Relaxed structures: Fm-3m YP(100) on Pnma SrSnO3(010)

2 cells of YP(100) on 1 of SrSnO3(010), with [010] along [001]; the film is strained by +0.9% and +0.9% in the plane and +0.0% along its normal. The learned potential PET-MAD placed the film on the substrate, for up to three pairs of terminations. DFT then relaxed up to 6 Å on each side of the interface, with the rest of the substrate held and the rest of the film rigid, and the same atoms of each slab alone.

The interface (30 O, 10 P, 10 Sn, 10 Sr and 10 Y atoms), relaxed in r2SCAN+rVV10:
70
Lattice="5.7181 0 0 0 5.7189 0 0 0 46.08" pbc="T T F"
O 0.296 0.087 7.103
O 2.564 2.946 7.104
Sr 0.093 2.667 7.279
Sr 2.773 5.524 7.279
O 4.036 1.17 8.903
O 4.541 4.031 8.9
Sn 2.87 2.846 9.117
Sn 5.71 5.705 9.116
O 1.186 1.665 9.396
O 1.673 4.523 9.395
O 3.232 2.777 11.146
O 5.347 5.635 11.146
Sr 2.837 0.162 11.174
Sr 0.024 3.024 11.174
O 1.242 1.615 12.886
O 1.617 4.475 12.886
Sn 0 0 13.168
Sn 2.859 2.859 13.168
O 4.101 1.244 13.45
O 4.476 4.103 13.45
O 0.38 0.071 15.188
Sr 5.689 2.712 15.188
O 2.479 2.93 15.188
Sr 2.888 5.571 15.188
O 4.101 1.244 16.926
O 4.476 4.103 16.926
Sn 0 0 17.208
Sn 2.859 2.859 17.208
O 1.242 1.615 17.49
O 1.617 4.475 17.49
Sr 2.83 0.148 19.228
O 3.24 2.789 19.228
Sr 0.029 3.007 19.228
O 5.338 5.648 19.228
O 1.254 1.611 20.984
O 1.606 4.47 20.983
Sn 5.709 0.006 21.244
Sn 2.868 2.865 21.244
O 4.108 1.258 21.505
O 4.469 4.117 21.505
Sr 5.715 2.728 23.24
Sr 2.862 5.587 23.24
O 0.306 0.071 23.275
O 2.554 2.931 23.274
O 3.906 1.055 25.169
O 4.672 3.914 25.17
Sn 2.852 2.859 25.308
Sn 0.008 5.718 25.308
O 1.003 1.862 25.438
O 1.857 4.721 25.439
Y 2.827 0 27.352
Y 0.033 2.86 27.352
P 2.917 2.848 27.791
P 5.66 5.708 27.791
P 0.008 2.853 30.427
P 2.853 5.713 30.427
Y 2.862 2.854 30.52
Y 0 5.713 30.52
Y 0.001 2.853 33.296
P 2.86 2.853 33.296
P 0.001 5.713 33.296
Y 2.86 5.713 33.296
P 0 2.856 36.11
Y 2.862 2.854 36.138
Y 0.003 5.714 36.138
P 2.86 5.715 36.11
Y 0.003 2.854 38.856
Y 2.862 5.714 38.856
P 2.864 2.855 38.976
P 0.004 5.715 38.976

The strained slab of Fm-3m YP(100) alone (10 P and 10 Y atoms), relaxed in r2SCAN+rVV10:
20
Lattice="5.7181 0 0 0 5.7189 0 0 0 25.6" pbc="T T F"
P 0.003 0.011 7.113
P 2.862 2.87 7.113
Y 2.862 0.01 7.236
Y 0.003 2.87 7.236
Y 0.003 0.01 9.964
P 2.862 0.01 9.98
P 0.003 2.869 9.98
Y 2.862 2.869 9.964
P 0.002 0.009 12.801
Y 2.861 0.009 12.801
Y 0.002 2.869 12.801
P 2.861 2.869 12.801
Y 0.005 0.011 15.642
P 2.861 0.012 15.614
P 0.002 2.871 15.614
Y 2.864 2.87 15.642
Y 2.864 0.011 18.36
Y 0.005 2.87 18.36
P 0.006 0.012 18.48
P 2.865 2.871 18.48

The interface (30 O, 10 P, 10 Sn, 10 Sr and 10 Y atoms), relaxed in r2SCAN+rVV10:
70
Lattice="5.7181 0 0 0 5.7189 0 0 0 46.08" pbc="T T F"
O 1.213 1.623 6.925
O 1.645 4.479 6.939
Sn 2.814 2.834 7.178
Sn 0.049 5.696 7.181
O 4.166 1.301 7.38
O 4.414 4.16 7.38
Sr 5.685 2.729 9.102
Sr 2.895 5.586 9.103
O 0.363 0.06 9.176
O 2.499 2.912 9.174
O 4.093 1.233 10.897
O 4.484 4.094 10.893
Sn 5.715 0 11.188
Sn 2.863 2.859 11.188
O 1.242 1.615 11.464
O 1.617 4.475 11.464
Sr 2.83 0.148 13.202
O 3.24 2.789 13.202
Sr 0.029 3.007 13.202
O 5.338 5.648 13.202
O 1.242 1.615 14.94
O 1.617 4.475 14.94
Sn 0 0 15.222
Sn 2.859 2.859 15.222
O 4.101 1.244 15.504
O 4.476 4.103 15.504
O 0.38 0.071 17.242
Sr 5.689 2.712 17.242
O 2.479 2.93 17.242
Sr 2.888 5.571 17.242
O 4.101 1.244 18.98
O 4.476 4.103 18.98
Sn 0 0 19.263
Sn 2.859 2.859 19.263
O 1.242 1.615 19.545
O 1.617 4.475 19.545
Sr 2.842 0.12 21.255
O 3.21 2.815 21.281
Sr 0.017 2.979 21.255
O 5.367 5.675 21.281
O 1.369 1.509 23.067
O 1.489 4.369 23.066
Sn 5.703 0.023 23.312
Sn 2.874 2.882 23.312
O 4.23 1.392 23.487
O 4.347 4.251 23.487
Sr 0.075 2.85 25.033
Sr 2.784 5.709 25.033
O 0.213 0.034 25.375
O 2.646 2.894 25.375
Y 0.021 0.019 27.721
Y 2.837 2.879 27.721
P 2.887 0.021 27.878
P 5.689 2.88 27.878
P 0.006 0.02 30.634
P 2.852 2.879 30.634
Y 2.861 0.02 30.664
Y 5.715 2.879 30.664
P 2.858 0.02 33.48
Y 5.718 0.02 33.48
Y 2.858 2.879 33.48
P 5.718 2.879 33.48
Y 2.861 0.021 36.321
P 5.717 0.022 36.293
Y 0.002 2.88 36.321
P 2.858 2.882 36.293
Y 0.002 0.021 39.04
Y 2.861 2.881 39.04
P 2.862 0.022 39.16
P 0.003 2.881 39.16
